Relaxed structures from a DFT study of an N vacancy near the interface of SiO2 on the polar faces of GaN

They can include metastable forms and reference structures, such as a clean host or a free molecule. Learned potentials proposed many of the starting structures, and made any amorphous part.

A reaction's end (Ga79H8N74O73Si33, charge +1), relaxed in r2SCAN:
267
Lattice="11.4786 0 0 -0.4415 11.4701 0 0.483 -0.349 25.1699" pbc="T T T"
N 2.311 8.896 0.434
N 8.469 7.251 0.521
N 4.608 11.164 0.596
N 9.391 4.231 0.706
N 6.261 4.934 0.745
N 3.235 5.785 0.721
N 0.125 6.527 0.722
N 5.424 8.064 0.686
N 1.025 3.522 0.849
N 10.722 9.615 0.827
N 7.735 10.403 0.841
N 1.902 0.512 0.851
N 10.327 1.237 0.906
N 7.209 1.977 0.894
N 4.127 2.779 0.967
Ga 10.265 7.786 1.248
Ga 4.085 9.4 1.205
Ga 3.736 0.937 1.334
Ga 8.025 5.481 1.267
Ga 1.891 7.112 1.255
Ga 7.21 8.6 1.322
Ga 1.043 10.14 1.313
Ga 6.771 0.164 1.372
Ga 8.99 2.481 1.431
Ga 2.777 4.05 1.436
Ga 11.132 4.787 1.359
Ga 5.012 6.256 1.368
Ga 0.577 1.758 1.491
Ga 5.897 3.241 1.523
Ga 9.466 10.94 1.488
N 1.917 7.103 3.243
N 10.268 7.834 3.245
N 4.112 9.373 3.217
N 6.772 0.179 3.342
N 3.702 0.95 3.324
N 11.162 4.778 3.324
N 8.078 5.552 3.264
N 5.008 6.314 3.317
N 7.208 8.592 3.281
N 1.043 10.127 3.28
N 0.602 1.739 3.416
N 8.969 2.496 3.389
N 5.893 3.252 3.442
N 2.786 4.038 3.374
N 9.433 10.905 3.416
Ga 1.934 0.44 3.942
Ga 3.237 5.835 3.941
Ga 0.142 6.58 3.886
Ga 8.526 7.318 3.93
Ga 5.434 8.108 3.918
Ga 2.371 8.868 3.917
Ga 10.76 9.6 3.931
Ga 4.564 11.135 3.946
Ga 10.307 1.231 4.009
Ga 7.212 1.957 4.005
Ga 4.108 2.739 3.987
Ga 1.018 3.534 3.992
Ga 9.392 4.297 3.962
Ga 6.337 5.058 3.982
Ga 7.652 10.371 3.96
N 1.926 0.452 5.901
N 4.116 2.759 5.944
N 1.025 3.528 5.934
N 9.394 4.304 5.927
N 6.336 5.068 5.945
N 3.259 5.836 5.896
N 0.157 6.582 5.863
N 8.535 7.335 5.906
N 5.458 8.11 5.905
N 2.382 8.878 5.887
N 10.771 9.626 5.891
N 7.656 10.377 5.926
N 4.572 11.146 5.921
N 10.312 1.231 5.963
N 7.205 1.975 5.952
Ga 3.684 0.96 6.526
Ga 0.619 1.732 6.544
Ga 8.969 2.51 6.54
Ga 2.792 4.062 6.526
Ga 11.172 4.805 6.519
Ga 1.924 7.095 6.508
Ga 10.309 7.851 6.505
Ga 1.054 10.145 6.524
Ga 9.432 10.891 6.519
Ga 6.781 0.187 6.557
Ga 5.893 3.279 6.551
Ga 8.088 5.574 6.596
Ga 5.013 6.337 6.575
Ga 7.221 8.602 6.568
Ga 4.14 9.367 6.563
N 6.795 0.196 8.524
N 3.686 0.978 8.484
N 0.638 1.732 8.522
N 8.957 2.507 8.487
N 5.894 3.298 8.516
N 2.781 4.089 8.466
N 11.165 4.795 8.471
N 1.94 7.096 8.454
N 10.327 7.875 8.457
N 1.073 10.164 8.494
N 9.44 10.897 8.473
N 8.084 5.577 8.597
N 5.03 6.343 8.561
N 7.244 8.601 8.565
N 4.16 9.369 8.554
Ga 10.301 1.23 9.027
Ga 4.092 2.8 9.045
Ga 7.197 2 9.132
Ga 1.036 3.558 9.097
Ga 9.419 4.267 9.139
Ga 0.18 6.58 9.053
Ga 2.355 8.855 9.123
Ga 10.792 9.661 9.107
Ga 4.573 11.195 9.098
Ga 1.962 0.447 9.163
Ga 6.307 5.056 9.238
Ga 3.248 5.845 9.18
Ga 8.592 7.356 9.204
Ga 5.498 8.097 9.223
Ga 7.696 10.395 9.164
N 10.321 1.229 10.949
N 4.022 2.835 10.935
N 0.124 6.61 10.965
N 7.158 2.02 11.106
N 0.99 3.553 11.076
N 9.414 4.194 11.091
N 3.23 5.864 11.106
N 2.348 8.864 11.073
N 10.802 9.614 11.071
N 7.735 10.457 11.11
N 4.537 11.232 11.071
N 1.965 0.458 11.271
N 6.247 5.035 11.3
Ga 10.131 7.8 11.304
N 5.47 8.139 11.281
Ga 0.581 1.744 11.432
Ga 4.074 9.441 11.474
Ga 6.77 0.255 11.724
Ga 3.761 1.116 11.72
Ga 8.981 2.392 11.713
Ga 5.73 3.164 11.728
Ga 11.168 4.863 11.672
Ga 9.54 10.929 11.687
Ga 2.757 4.09 11.771
Ga 8.043 5.259 11.847
Ga 1.848 7.081 11.82
Ga 1.047 10.081 11.893
Ga 4.895 6.346 12.008
Ga 6.943 9.031 12.14
O 4.934 1.989 13.177
O 6.082 10.718 13.247
H 2.762 3.953 13.287
H 1.728 6.983 13.327
O 10.624 -0.123 13.352
O 8.827 1.83 13.43
O 11.178 5.324 13.415
H 9.775 8.135 13.426
H 10.537 8.138 13.394
O 8.519 5.634 13.491
O 1.375 9.673 13.624
O 4.776 6.371 13.824
O 7.549 8.801 13.841
Si 9.662 0.756 14.326
Si 9.886 5.385 14.35
Si 6.967 10.174 14.546
Si 4.942 2.377 14.796
O 6.096 3.543 14.865
Si 2.278 9.436 14.93
O 3.398 10.629 14.93
O 3.11 8.043 14.964
O 8.136 11.194 14.977
O 9.837 4 15.17
Si 3.882 6.628 15.159
O 3.473 2.868 15.264
O 2.772 5.426 15.325
O 10.554 1.506 15.45
O 9.88 6.615 15.42
O 5.397 1.097 15.666
O 0.883 3.436 15.691
O 5.874 10.061 15.727
Si 2.42 3.949 15.906
Si 10.814 3.015 16.001
O 7.489 5.668 16.004
Si 4.575 11.014 15.98
Si 6.813 4.184 16.194
O 1.419 9.524 16.277
Si 8.645 6.758 16.459
O 4.771 6.712 16.551
O 8.239 8.337 16.619
O 7.826 3.091 16.803
O 10.417 9.844 16.89
O 5.605 4.362 17.259
O 2.61 3.99 17.487
Si 8.956 9.508 17.51
Si 0.422 9.57 17.52
O 4.06 10.801 17.484
O 10.316 3.092 17.56
O 7.961 10.77 17.715
Si 5.254 5.834 17.857
O 9.139 6.319 17.931
Si 8.775 3.014 18.128
O 0.479 8.157 18.329
O 0.861 10.787 18.516
O 6.6 6.296 18.687
O 8.514 1.633 18.903
Si 2.692 4.779 18.882
O 4.038 5.692 18.905
Si 4.753 -0.214 19.025
Si 7.901 0.146 19.026
O 9.315 9.047 19.024
O 6.31 0.171 19.137
O 8.334 4.215 19.14
O 1.414 5.75 19.084
Si 8.126 5.829 19.102
O 3.909 1.143 19.287
Si 0.959 7.224 19.57
O 2.756 3.596 19.959
O 3.894 10.016 19.997
Si 1.101 -0.214 20.066
O 2.255 7.916 20.247
Si 3.044 2.056 20.32
O 1.595 1.298 20.377
Si 9.363 9.989 20.355
O 8.021 10.882 20.364
O 10.576 11.056 20.414
O 8.581 6.499 20.496
O 11.218 7.016 20.64
Si 2.776 9.289 20.93
O 1.511 10.291 21.038
Si 9.766 7.268 21.3
O 9.496 8.857 21.48
O 3.929 2.205 21.665
O 5.342 0.066 22.318
O 3.218 8.913 22.453
Si 4.833 1.508 22.793
O 9.674 6.725 22.851
O 5.738 8.994 23.397
O 6.059 2.268 23.548
O 4.923 4.493 23.513
O 11.09 4.594 23.549
O 1.093 7.693 23.533
O 9.778 2.251 23.63
O 8.374 4.437 23.638
O 2.335 5.091 23.565
O 1.136 1.231 23.734
O 6.987 6.593 23.66
O 7.804 -0.216 23.796
O 4.295 6.942 23.803
Si 2.28 8.732 23.78
O 8.342 8.663 23.829
Ga 5.617 10.737 23.756
O 9.931 10.682 23.818
Ga 0.761 5.932 23.923
Si 8.542 7.077 23.949
O 1.668 10.244 23.869
O 3.718 1.076 23.961
Si 9.803 3.793 24.047
Ga 6.614 4.033 23.956
Ga 10.871 0.924 24.096
Si 3.788 5.42 24.09
Si 5.751 7.596 24.082
Si 8.463 10.201 24.235
Si 2.328 0.321 24.259
H 7.666 1.6 25.037
H 1.517 3.126 24.995
H 11.149 9.384 24.979
H 4.688 2.459 25.121

A reaction's end (Ga79H8N74O73Si33, charge +1), relaxed in r2SCAN:
267
Lattice="11.4786 0 0 -0.4415 11.4701 0 0.483 -0.349 25.1699" pbc="T T T"
N 2.311 8.888 0.434
N 8.47 7.242 0.515
N 4.61 11.156 0.593
N 9.394 4.222 0.703
N 6.262 4.925 0.743
N 3.236 5.777 0.717
N 0.128 6.519 0.719
N 5.425 8.057 0.682
N 1.027 3.512 0.848
N 10.724 9.604 0.827
N 7.738 10.395 0.839
N 1.902 0.501 0.854
N 10.331 1.227 0.904
N 7.213 1.967 0.89
N 4.127 2.769 0.965
Ga 10.267 7.777 1.246
Ga 4.086 9.393 1.202
Ga 3.738 0.926 1.332
Ga 8.028 5.472 1.262
Ga 1.892 7.104 1.254
Ga 7.212 8.591 1.317
Ga 1.043 10.13 1.316
Ga 6.773 0.154 1.369
Ga 8.993 2.47 1.427
Ga 2.779 4.042 1.433
Ga 11.136 4.779 1.356
Ga 5.012 6.248 1.361
Ga 0.579 1.749 1.493
Ga 5.899 3.23 1.516
Ga 9.469 10.93 1.487
N 1.918 7.094 3.243
N 10.271 7.823 3.244
N 4.113 9.364 3.214
N 6.776 0.167 3.339
N 3.704 0.938 3.323
N 11.168 4.77 3.32
N 8.082 5.54 3.26
N 5.008 6.305 3.31
N 7.212 8.582 3.278
N 1.043 10.116 3.283
N 0.605 1.729 3.418
N 8.974 2.481 3.386
N 5.896 3.236 3.434
N 2.788 4.028 3.373
N 9.439 10.891 3.416
Ga 1.937 0.428 3.944
Ga 3.237 5.826 3.938
Ga 0.143 6.571 3.887
Ga 8.529 7.306 3.926
Ga 5.436 8.098 3.909
Ga 2.373 8.859 3.919
Ga 10.762 9.587 3.937
Ga 4.569 11.125 3.943
Ga 10.312 1.216 4.011
Ga 7.216 1.944 4
Ga 4.111 2.727 3.981
Ga 1.021 3.524 3.992
Ga 9.4 4.282 3.953
Ga 6.335 5.044 3.967
Ga 7.657 10.361 3.959
N 1.928 0.439 5.905
N 7.212 1.961 5.947
N 4.118 2.746 5.937
N 1.027 3.519 5.936
N 9.408 4.283 5.915
N 6.329 5.051 5.924
N 3.258 5.828 5.895
N 0.157 6.577 5.867
N 8.535 7.319 5.904
N 5.459 8.1 5.894
N 2.385 8.868 5.89
N 10.774 9.608 5.9
N 7.666 10.366 5.926
N 4.58 11.136 5.92
N 10.319 1.21 5.965
Ga 3.689 0.948 6.522
Ga 0.624 1.722 6.546
Ga 8.978 2.491 6.536
Ga 5.896 3.262 6.54
Ga 2.796 4.052 6.52
Ga 11.178 4.801 6.523
Ga 1.923 7.087 6.514
Ga 10.307 7.837 6.518
Ga 1.055 10.132 6.534
Ga 9.441 10.873 6.536
Ga 6.791 0.174 6.558
Ga 8.085 5.541 6.56
Ga 5.016 6.327 6.562
Ga 7.218 8.593 6.554
Ga 4.145 9.358 6.56
N 6.815 0.179 8.527
N 3.696 0.967 8.48
N 0.646 1.728 8.526
N 8.973 2.485 8.48
N 5.9 3.276 8.502
N 2.79 4.081 8.46
N 11.176 4.806 8.478
N 8.076 5.523 8.535
N 5.035 6.336 8.547
N 1.933 7.094 8.462
N 10.295 7.856 8.488
N 1.071 10.149 8.504
N 9.458 10.873 8.495
N 7.242 8.59 8.551
N 4.171 9.362 8.551
Ga 10.313 1.212 9.039
Ga 4.1 2.79 9.038
Ga 7.211 1.988 9.126
Ga 1.043 3.559 9.094
Ga 9.43 4.25 9.119
Ga 0.166 6.598 9.087
Ga 8.557 7.296 9.1
Ga 2.368 8.852 9.123
Ga 4.588 11.19 9.095
Ga 1.97 0.44 9.155
Ga 6.304 5.036 9.216
Ga 3.253 5.839 9.165
Ga 5.503 8.087 9.22
Ga 10.796 9.622 9.153
Ga 7.712 10.374 9.178
H 8.501 7.058 10.823
N 4.049 2.842 10.927
N 10.338 1.229 10.962
N 0.16 6.63 10.989
N 7.182 2.018 11.1
N 1.008 3.563 11.073
N 9.432 4.207 11.063
N 3.267 5.857 11.091
N 2.386 8.872 11.075
N 10.876 9.643 11.101
N 7.77 10.424 11.131
N 4.568 11.236 11.066
N 2.004 0.491 11.267
N 6.261 5.03 11.268
N 5.497 8.137 11.282
Ga 0.597 1.756 11.43
Ga 4.112 9.445 11.467
Ga 6.805 0.256 11.723
Ga 3.801 1.131 11.72
Ga 8.999 2.414 11.717
Ga 5.759 3.174 11.718
Ga 11.178 4.869 11.667
Ga 9.572 10.927 11.716
Ga 2.78 4.088 11.763
Ga 8.065 5.317 11.78
Ga 1.934 7.072 11.812
Ga 10.579 7.915 11.884
Ga 1.128 10.143 11.886
Ga 4.933 6.337 11.999
Ga 6.93 9.046 12.193
H 9.642 7.864 13.076
O 4.944 2.002 13.175
H 2.779 3.972 13.28
H 1.749 6.991 13.317
O 6.086 10.734 13.253
O 10.632 -0.11 13.38
O 8.829 1.838 13.428
O 11.146 5.345 13.403
O 8.46 5.511 13.479
O 1.374 9.666 13.614
O 4.771 6.369 13.812
O 7.471 8.785 13.903
Si 9.656 0.769 14.338
Si 9.843 5.39 14.33
Si 6.945 10.188 14.577
Si 4.935 2.398 14.793
O 6.087 3.561 14.863
O 3.123 8.059 14.948
Si 2.277 9.443 14.927
O 3.381 10.652 14.929
O 8.127 11.206 14.982
Si 3.882 6.637 15.149
O 9.843 4.033 15.195
O 3.463 2.889 15.252
O 2.764 5.444 15.322
O 9.823 6.656 15.358
O 10.54 1.527 15.462
O 5.376 1.123 15.674
O 0.881 3.446 15.698
O 5.851 10.1 15.754
Si 2.415 3.966 15.906
Si 10.811 3.035 16.014
O 7.462 5.696 15.996
Si 4.546 11.045 15.991
Si 6.805 4.205 16.188
O 1.418 9.52 16.273
Si 8.621 6.79 16.432
O 4.766 6.725 16.543
O 8.221 8.368 16.622
O 7.826 3.118 16.798
O 10.42 9.856 16.891
O 5.6 4.376 17.259
O 2.614 4.005 17.487
Si 8.957 9.528 17.51
Si 0.423 9.576 17.519
O 4.021 10.828 17.491
O 10.314 3.103 17.573
O 7.977 10.802 17.715
Si 5.253 5.852 17.851
O 9.133 6.339 17.899
Si 8.767 3.037 18.127
O 0.477 8.162 18.328
O 0.868 10.79 18.516
O 6.598 6.321 18.675
O 8.491 1.661 18.91
Si 2.696 4.793 18.883
O 4.039 5.713 18.902
Si 4.747 -0.203 19.03
Si 7.901 0.165 19.025
O 9.311 9.063 19.024
O 6.308 0.165 19.124
O 8.332 4.244 19.134
O 1.416 5.759 19.088
Si 8.128 5.857 19.08
O 3.92 1.16 19.306
Si 0.958 7.234 19.57
O 2.768 3.611 19.962
O 3.894 10.024 20
Si 1.103 -0.202 20.064
O 2.25 7.931 20.249
Si 3.042 2.07 20.328
O 1.592 1.313 20.366
Si 9.362 10.005 20.355
O 8.023 10.903 20.365
O 10.578 11.068 20.412
O 8.582 6.527 20.475
O 11.218 7.027 20.639
Si 2.775 9.301 20.933
O 1.516 10.312 21.043
Si 9.764 7.282 21.293
O 9.498 8.872 21.481
O 3.91 2.209 21.685
O 5.349 0.069 22.308
O 3.217 8.92 22.455
Si 4.83 1.504 22.795
O 9.668 6.724 22.838
O 5.737 8.988 23.392
O 4.927 4.493 23.507
O 11.088 4.591 23.545
O 1.096 7.684 23.529
O 9.782 2.244 23.628
O 6.054 2.264 23.553
O 8.376 4.431 23.637
O 2.337 5.082 23.561
O 1.14 1.225 23.735
O 6.985 6.587 23.656
Ga 5.616 10.732 23.748
O 7.805 -0.223 23.795
O 4.292 6.939 23.801
Si 2.28 8.725 23.78
O 8.339 8.656 23.828
O 9.932 10.675 23.817
Ga 0.764 5.924 23.919
Si 8.541 7.07 23.942
O 1.656 10.233 23.875
O 3.724 1.05 23.965
Si 9.805 3.786 24.044
Ga 6.615 4.029 23.953
Ga 10.874 0.917 24.093
Si 3.789 5.414 24.086
Si 5.75 7.591 24.077
Si 8.464 10.194 24.233
Si 2.328 0.31 24.262
H 7.671 1.588 25.033
H 1.52 3.113 24.994
H 11.153 9.374 24.979
H 4.69 2.448 25.119

A reaction's end (Ga79H8N74O73Si33, charge +1), relaxed in HSE06:
267
Lattice="11.4786 0 0 -0.4415 11.4701 0 0.483 -0.349 25.1699" pbc="T T T"
N 2.317 8.897 0.448
N 8.473 7.255 0.526
N 4.612 11.166 0.611
N 9.396 4.234 0.715
N 3.241 5.785 0.729
N 0.133 6.528 0.734
N 5.428 8.066 0.7
N 6.263 4.934 0.754
N 10.727 9.616 0.837
N 1.908 0.51 0.863
N 10.33 1.24 0.916
N 7.213 1.978 0.907
N 1.03 3.523 0.86
N 7.737 10.403 0.857
N 4.131 2.777 0.975
Ga 4.09 9.402 1.216
Ga 3.741 0.937 1.346
Ga 8.028 5.483 1.268
Ga 1.897 7.112 1.263
Ga 10.271 7.788 1.255
Ga 7.214 8.599 1.329
Ga 1.047 10.139 1.319
Ga 6.775 0.166 1.383
Ga 8.993 2.484 1.438
Ga 2.783 4.05 1.441
Ga 11.138 4.788 1.367
Ga 5.016 6.256 1.374
Ga 0.581 1.758 1.496
Ga 5.9 3.242 1.53
Ga 9.471 10.942 1.493
N 1.922 7.104 3.248
N 10.272 7.834 3.25
N 4.116 9.374 3.224
N 3.705 0.951 3.333
N 11.166 4.78 3.33
N 8.081 5.554 3.266
N 5.012 6.315 3.321
N 7.212 8.592 3.287
N 1.047 10.127 3.285
N 6.775 0.18 3.351
N 0.605 1.74 3.42
N 8.973 2.498 3.395
N 5.896 3.253 3.447
N 2.79 4.039 3.379
N 9.437 10.906 3.421
Ga 1.937 0.44 3.944
Ga 3.241 5.836 3.943
Ga 0.146 6.581 3.887
Ga 8.529 7.318 3.932
Ga 5.438 8.108 3.92
Ga 2.375 8.869 3.92
Ga 10.764 9.601 3.933
Ga 10.311 1.233 4.011
Ga 7.215 1.959 4.007
Ga 4.112 2.74 3.99
Ga 1.022 3.535 3.994
Ga 9.395 4.299 3.963
Ga 6.34 5.059 3.982
Ga 7.656 10.372 3.962
Ga 4.568 11.136 3.95
N 1.927 0.453 5.902
N 4.119 2.76 5.945
N 1.027 3.529 5.935
N 9.396 4.305 5.926
N 6.338 5.07 5.944
N 3.262 5.838 5.897
N 0.16 6.584 5.863
N 8.537 7.336 5.906
N 5.46 8.111 5.906
N 2.385 8.879 5.889
N 10.774 9.626 5.891
N 7.658 10.378 5.926
N 4.574 11.147 5.923
N 10.314 1.232 5.964
N 7.207 1.977 5.953
Ga 3.686 0.961 6.522
Ga 0.622 1.733 6.543
Ga 8.972 2.511 6.537
Ga 5.896 3.28 6.548
Ga 2.794 4.064 6.523
Ga 11.174 4.806 6.514
Ga 1.926 7.095 6.505
Ga 10.312 7.852 6.502
Ga 1.055 10.146 6.522
Ga 9.435 10.891 6.515
Ga 6.784 0.188 6.554
Ga 8.089 5.574 6.592
Ga 5.015 6.338 6.572
Ga 7.223 8.603 6.564
Ga 4.142 9.368 6.562
N 1.939 7.097 8.45
N 6.797 0.198 8.518
N 3.687 0.98 8.478
N 0.64 1.734 8.521
N 8.959 2.509 8.482
N 5.896 3.3 8.511
N 2.783 4.091 8.461
N 11.165 4.797 8.465
N 10.327 7.876 8.455
N 1.072 10.165 8.488
N 9.442 10.897 8.467
N 8.084 5.578 8.591
N 5.031 6.344 8.556
N 7.244 8.602 8.558
N 4.161 9.369 8.553
Ga 10.302 1.23 9.018
Ga 4.092 2.801 9.034
Ga 0.179 6.581 9.045
Ga 7.198 2.002 9.122
Ga 1.036 3.562 9.089
Ga 9.42 4.27 9.132
Ga 2.352 8.856 9.115
Ga 10.793 9.663 9.101
Ga 4.575 11.199 9.087
Ga 1.964 0.447 9.155
Ga 6.307 5.057 9.232
Ga 3.25 5.847 9.172
Ga 8.591 7.357 9.188
Ga 5.501 8.097 9.215
Ga 7.698 10.396 9.154
N 10.325 1.23 10.939
N 4.023 2.835 10.923
N 0.124 6.609 10.955
N 7.157 2.021 11.097
N 0.987 3.556 11.066
N 9.413 4.196 11.081
N 3.234 5.867 11.096
N 2.349 8.868 11.063
N 10.804 9.618 11.065
N 7.737 10.459 11.098
N 4.535 11.234 11.057
N 1.967 0.461 11.26
N 6.248 5.034 11.292
Ga 10.142 7.805 11.298
N 5.472 8.143 11.273
Ga 0.584 1.747 11.409
Ga 4.077 9.442 11.447
Ga 6.769 0.255 11.699
Ga 3.76 1.12 11.704
Ga 8.983 2.392 11.695
Ga 5.727 3.164 11.714
Ga 11.164 4.865 11.665
Ga 9.54 10.933 11.677
Ga 2.756 4.092 11.754
Ga 8.043 5.254 11.839
Ga 1.85 7.083 11.802
Ga 1.051 10.084 11.886
Ga 4.896 6.347 12.001
Ga 6.939 9.041 12.131
O 4.92 2.005 13.169
O 6.078 10.721 13.223
O 10.609 -0.12 13.342
H 2.761 3.946 13.274
H 1.719 6.987 13.314
O 8.843 1.85 13.414
O 11.159 5.332 13.404
H 9.767 8.132 13.414
H 10.531 8.125 13.389
O 8.513 5.628 13.482
O 1.38 9.672 13.617
O 4.761 6.377 13.815
O 7.548 8.825 13.829
Si 9.657 0.768 14.311
Si 9.875 5.385 14.345
Si 6.959 10.193 14.528
Si 4.923 2.38 14.79
O 6.081 3.538 14.875
Si 2.266 9.425 14.93
O 3.383 10.616 14.944
O 3.098 8.034 14.963
O 8.119 11.221 14.958
O 9.84 4.006 15.17
Si 3.871 6.623 15.152
O 3.458 2.873 15.259
O 2.763 5.422 15.313
O 10.551 1.51 15.436
O 9.859 6.613 15.415
O 5.366 1.096 15.655
O 0.876 3.433 15.694
O 5.869 10.078 15.707
Si 2.408 3.952 15.902
Si 10.808 3.014 15.997
O 7.474 5.664 16.002
Si 4.564 11.013 15.978
Si 6.799 4.181 16.198
O 1.403 9.501 16.271
O 4.76 6.7 16.544
Si 8.63 6.748 16.459
O 8.232 8.325 16.631
O 7.819 3.098 16.805
O 10.413 9.821 16.891
O 5.597 4.359 17.264
O 2.594 4.007 17.481
Si 0.415 9.547 17.519
Si 8.954 9.494 17.515
O 4.072 10.796 17.488
O 10.305 3.083 17.553
O 7.969 10.762 17.717
Si 5.246 5.832 17.853
O 9.124 6.301 17.927
Si 8.767 3.011 18.125
O 0.48 8.136 18.328
O 0.852 10.764 18.513
O 6.591 6.287 18.686
O 8.502 1.629 18.893
Si 2.691 4.775 18.884
O 4.031 5.695 18.901
Si 4.765 -0.235 19.03
Si 7.907 0.139 19.023
O 9.318 9.045 19.027
O 6.319 0.144 19.145
O 8.329 4.206 19.143
O 1.413 5.737 19.114
Si 8.115 5.818 19.1
O 3.924 1.119 19.303
Si 0.95 7.214 19.578
O 2.779 3.58 19.943
O 3.906 9.99 19.995
Si 1.108 -0.221 20.057
O 1.596 1.294 20.348
Si 3.05 2.042 20.315
O 2.237 7.917 20.256
Si 9.369 9.985 20.356
O 8.038 10.89 20.362
O 10.591 11.037 20.424
O 8.572 6.492 20.489
O 11.203 7.014 20.639
Si 2.78 9.282 20.931
O 1.536 10.307 21.031
Si 9.75 7.263 21.296
O 9.481 8.85 21.477
O 3.914 2.191 21.671
O 5.351 0.077 22.338
O 3.215 8.904 22.453
Si 4.827 1.513 22.8
O 9.653 6.728 22.846
O 5.734 8.999 23.42
O 4.939 4.527 23.51
O 6.039 2.286 23.555
O 9.796 2.264 23.639
O 11.086 4.613 23.563
O 2.348 5.093 23.578
O 1.107 7.691 23.557
O 8.377 4.439 23.657
O 6.986 6.602 23.674
O 7.806 -0.213 23.824
O 1.14 1.219 23.755
O 4.292 6.958 23.826
Si 2.294 8.727 23.792
O 8.339 8.669 23.843
Ga 5.621 10.742 23.771
O 9.927 10.685 23.843
Ga 0.776 5.931 23.937
O 1.69 10.242 23.882
O 3.719 1.077 23.972
Ga 6.615 4.041 23.961
Si 8.539 7.083 23.956
Ga 10.873 0.927 24.105
Si 9.808 3.803 24.059
Si 3.797 5.43 24.1
Si 5.752 7.602 24.099
Si 2.336 0.317 24.274
Si 8.462 10.202 24.256
H 1.522 3.124 25.008
H 11.154 9.386 24.991
H 7.671 1.597 25.052
H 4.694 2.448 25.131
